Relaxed structures from a DFT study of gaseous Co(MeCp); name: (methylcyclopentadienyl)cobalt

They can include metastable forms and fragments. An ion may have rearranged or come apart. Learned potentials proposed many of the starting structures.

The neutral form of Co(MeCp) (6 C, 1 Co and 7 H atoms, triplet), relaxed in ωB97X-D3(BJ):
14
pbc="F F F"
Co -0.245 0.016 1.776
C -1.127 -0.41 -0.1
C 0.007 0.446 -0.286
C 0.005 1.784 -0.975
C 1.158 -0.244 0.214
C 0.736 -1.524 0.706
C -0.674 -1.627 0.512
H -2.146 -0.189 -0.418
H 0.806 2.434 -0.592
H -0.954 2.306 -0.834
H 0.162 1.67 -2.061
H 2.184 0.125 0.177
H 1.382 -2.296 1.124
H -1.293 -2.491 0.756

The cation of Co(MeCp) (6 C, 1 Co and 7 H atoms, charge +1, quartet), relaxed in ωB97X-D3(BJ):
14
pbc="F F F"
Co 1.112 -1.127 0.948
C 0.902 0.158 -0.774
C -0.14 0.506 0.145
C -0.393 1.861 0.732
C -0.916 -0.678 0.371
C -0.378 -1.737 -0.425
C 0.752 -1.218 -1.137
H 1.665 0.841 -1.151
H -1.073 2.418 0.066
H -0.877 1.795 1.717
H 0.533 2.446 0.822
H -1.789 -0.746 1.024
H -0.772 -2.753 -0.494
H 1.374 -1.766 -1.846

The anion of Co(MeCp) (6 C, 1 Co and 7 H atoms, charge -1, quartet), relaxed in ωB97X-D3(BJ):
14
pbc="F F F"
Co -0.248 0.059 1.851
C -1.122 -0.417 -0.123
C 0.012 0.431 -0.307
C 0.009 1.783 -0.967
C 1.16 -0.266 0.178
C 0.733 -1.539 0.671
C -0.674 -1.633 0.485
H -2.148 -0.177 -0.409
H 0.811 2.422 -0.562
H -0.947 2.304 -0.795
H 0.159 1.708 -2.061
H 2.185 0.111 0.162
H 1.373 -2.304 1.114
H -1.303 -2.482 0.761
